Relaxed point defects in HgCdTe2 (P-4m2)

Each is one defect in a periodic cell, named by the atoms that it adds and removes. Nearby atoms may have rearranged, and its site needn't be the most stable one. Unless it was free, the lattice is the bulk crystal's, which may come from another functional.

One Cd vacancy (Cd15Hg16Te32), relaxed in r2SCAN+rVV10:
63
Lattice="-9.2294 -9.2294 0 9.2294 -9.2294 0 0 27.6883 13.0218" pbc="T T T"
Hg -4.612 -13.822 0.004
Hg -0.003 -9.251 0.004
Hg 4.618 -9.251 0.004
Hg -0.003 -4.593 0.004
Hg -0.022 -14.021 0.116
Hg -4.593 -9.052 0.116
Hg -4.593 -4.792 0.116
Hg -0.022 0.177 0.116
Te 0.008 -11.564 1.627
Te -0.023 -6.922 1.635
Te 4.638 -6.922 1.635
Te -4.623 -2.335 1.627
Te 0.008 -2.28 1.627
Te 4.606 -2.28 1.627
Te -4.87 -6.922 1.869
Te 0.255 2.307 1.869
Cd -2.397 -6.922 3.198
Cd -2.218 2.307 3.198
Cd 2.307 -6.922 3.255
Cd -6.922 -2.397 3.313
Cd -2.307 -2.307 3.255
Cd 6.922 -2.307 3.255
Cd 2.307 -2.218 3.313
Te 2.307 0.255 4.642
Te 2.307 4.359 4.642
Te -2.335 -4.623 4.883
Te 2.307 -4.591 4.876
Te -6.922 -0.023 4.876
Te -2.28 0.008 4.883
Te 6.894 0.008 4.883
Te -2.28 4.606 4.883
Hg 0.177 -0.022 6.395
Hg 4.438 -0.022 6.395
Hg 0.177 4.637 6.395
Hg 4.438 4.637 6.395
Hg -4.593 -0.003 6.506
Hg -4.593 4.618 6.506
Hg 9.208 4.618 6.506
Hg -0.022 9.227 6.506
Te 0.002 2.307 8.085
Te -4.624 6.95 8.129
Te 0.01 6.894 8.129
Te 4.605 6.894 8.129
Te -4.616 11.537 8.085
Te 0.01 16.179 8.129
Te 0.01 11.537 8.155
Te 4.605 11.537 8.155
Cd -6.922 11.537 9.706
Cd -2.34 11.537 9.747
Cd 6.955 11.537 9.747
Cd -2.307 6.922 9.766
Cd 2.307 6.955 9.786
Cd 2.307 11.537 9.826
Cd 2.307 16.119 9.786
Cd -2.307 16.152 9.766
Te -2.28 9.239 11.404
Te 2.307 9.231 11.448
Te -6.922 13.834 11.378
Te -2.28 13.835 11.404
Te 2.307 13.843 11.448
Te 6.894 13.835 11.404
Te -2.335 18.469 11.404
Te 2.307 18.469 11.378

Na in place of one Cd atom (Cd11Hg12NaTe24, charge +1), loosely relaxed in r2SCAN+rVV10:
48
Lattice="-4.6147 -9.2294 -6.5109 4.6147 -9.2294 6.5109 -9.2294 4.6147 6.5109" pbc="T T T"
Hg -4.599 -9.372 -6.319
Te -4.152 -7.443 -4.245
Cd -2.427 -11.472 -3.337
Cd -6.823 -7.166 -3.242
Te -2.889 -8.9 -2.167
Te -6.851 -4.738 -1.801
Te -2.353 -13.687 -1.554
Te -2.648 -4.372 -1.612
Te -7.248 -9.344 -1.54
Hg -9.187 -4.835 -0.292
Hg -4.884 -9.225 -0.092
Hg -4.852 -4.526 0.171
Te -8.946 -2.51 1.317
Te -4.627 -11.469 1.603
Te -4.629 -6.948 1.578
Te -0.007 -6.781 1.594
Te -0.058 -2.562 1.567
Te 0.016 -11.554 1.746
Te -9.268 -6.873 1.687
Te -4.553 -2.24 1.706
Cd -6.955 -11.571 3.217
Cd -6.902 -7.028 3.229
Cd -2.327 -6.949 3.196
Cd -6.91 -2.257 3.189
Cd -2.389 -11.547 3.297
Cd 2.298 -6.75 3.295
Cd -2.242 -2.35 3.306
Na -10.664 -1.883 3.465
Te -2.241 -9.213 4.831
Te -6.944 -4.636 4.78
Te -7.007 0.014 4.835
Te -7.003 -13.843 4.882
Te -6.763 -9.307 4.907
Te -2.275 -4.685 4.886
Te 2.401 -9.015 4.985
Hg -9.473 -0.067 6.139
Hg -9.115 -8.752 6.162
Hg -4.623 -4.67 6.42
Hg 0.024 -9.261 6.484
Hg -4.429 -9.265 6.64
Hg -0.072 -4.64 6.65
Hg -4.915 -0.005 6.736
Hg -8.724 -4.574 6.894
Te -4.609 -6.914 8.145
Te 0.087 -6.965 8.173
Te -4.673 -2.398 8.156
Cd -2.268 -6.884 9.741
Cd -6.811 -6.715 9.89

Na in place of one Cd atom (Cd23Hg24NaTe48, charge -1), relaxed in r2SCAN+rVV10:
96
Lattice="9.2294 0 -13.0218 4.6147 13.8442 -6.5109 9.2294 4.6147 13.0218" pbc="T T T"
Cd 11.569 11.544 -16.268
Te 11.54 9.229 -14.653
Te 16.147 13.757 -14.618
Te 11.547 13.851 -14.647
Hg 9.235 9.222 -13.009
Hg 13.84 9.211 -13.004
Hg 9.247 13.846 -13.026
Hg 13.875 13.814 -13.009
Te 9.156 2.31 -11.42
Te 9.241 6.917 -11.396
Te 13.832 6.907 -11.39
Te 9.226 11.542 -11.389
Te 13.832 11.511 -11.363
Te 18.462 16.153 -11.415
Na 11.547 2.289 -9.77
Cd 6.94 6.911 -9.761
Cd 6.925 11.548 -9.756
Cd 11.531 11.538 -9.771
Cd 16.147 11.528 -9.76
Cd 11.532 6.936 -9.736
Te 11.561 13.836 -8.177
Te 16.164 13.847 -8.151
Te 6.93 4.6 -8.144
Te 11.534 4.676 -8.117
Te 6.924 9.226 -8.147
Te 16.152 9.222 -8.134
Te 11.529 9.262 -8.143
Te 6.929 13.837 -8.131
Hg 4.638 4.614 -6.513
Hg 9.259 4.658 -6.514
Hg 13.799 4.667 -6.504
Hg 4.62 9.248 -6.499
Hg 13.832 9.246 -6.512
Hg 9.228 9.252 -6.506
Hg 18.466 13.846 -6.509
Hg 9.269 13.886 -6.515
Hg 13.848 13.858 -6.522
Te 4.62 2.309 -4.873
Te 9.23 2.313 -4.899
Te 4.612 6.927 -4.884
Te 9.214 6.954 -4.861
Te 4.635 11.549 -4.882
Te 18.471 11.54 -4.871
Te 9.222 11.556 -4.883
Te 13.838 11.559 -4.88
Te 13.898 16.156 -4.871
Te 18.489 16.155 -4.871
Te 13.862 6.958 -4.846
Cd 6.942 2.304 -3.273
Cd 11.542 2.304 -3.284
Cd 6.914 6.919 -3.263
Cd 11.53 6.935 -3.252
Cd 11.524 11.561 -3.255
Cd 16.15 11.556 -3.266
Cd 2.323 2.308 -3.232
Cd 2.319 6.911 -3.24
Cd 16.166 6.931 -3.243
Cd 6.931 11.503 -3.222
Cd 16.183 16.152 -3.246
Te 6.947 4.618 -1.668
Te 16.138 4.591 -1.667
Te 16.139 9.26 -1.652
Te 2.321 4.62 -1.618
Te 11.538 4.61 -1.646
Te 6.913 9.184 -1.622
Te 11.522 9.246 -1.627
Te 16.156 13.847 -1.624
Te 11.53 13.857 -1.619
Hg 4.664 4.578 -0.002
Hg 9.231 4.611 -0.004
Hg 13.845 4.61 -0.009
Hg 18.429 4.653 -0.005
Hg 9.215 9.225 0.013
Hg 13.839 9.24 -0.001
Hg 18.438 9.195 -0.003
Hg 9.188 13.803 0.005
Hg 13.834 13.851 -0.001
Te 4.703 2.31 1.604
Te 9.212 6.913 1.643
Te 13.792 6.924 1.628
Te 13.854 11.544 1.643
Te 13.85 16.157 1.64
Te 9.252 11.515 1.677
Cd 6.953 2.312 3.236
Cd 16.12 6.913 3.217
Cd 11.518 16.139 3.23
Cd 6.899 6.907 3.263
Cd 11.513 6.918 3.269
Cd 11.554 11.532 3.277
Te 6.915 4.608 4.896
Te 11.541 4.612 4.888
Te 11.546 9.222 4.892
Te 11.545 13.848 4.88
Hg 9.22 4.618 6.509
Hg 9.232 9.228 6.518
Te 9.247 6.923 8.157
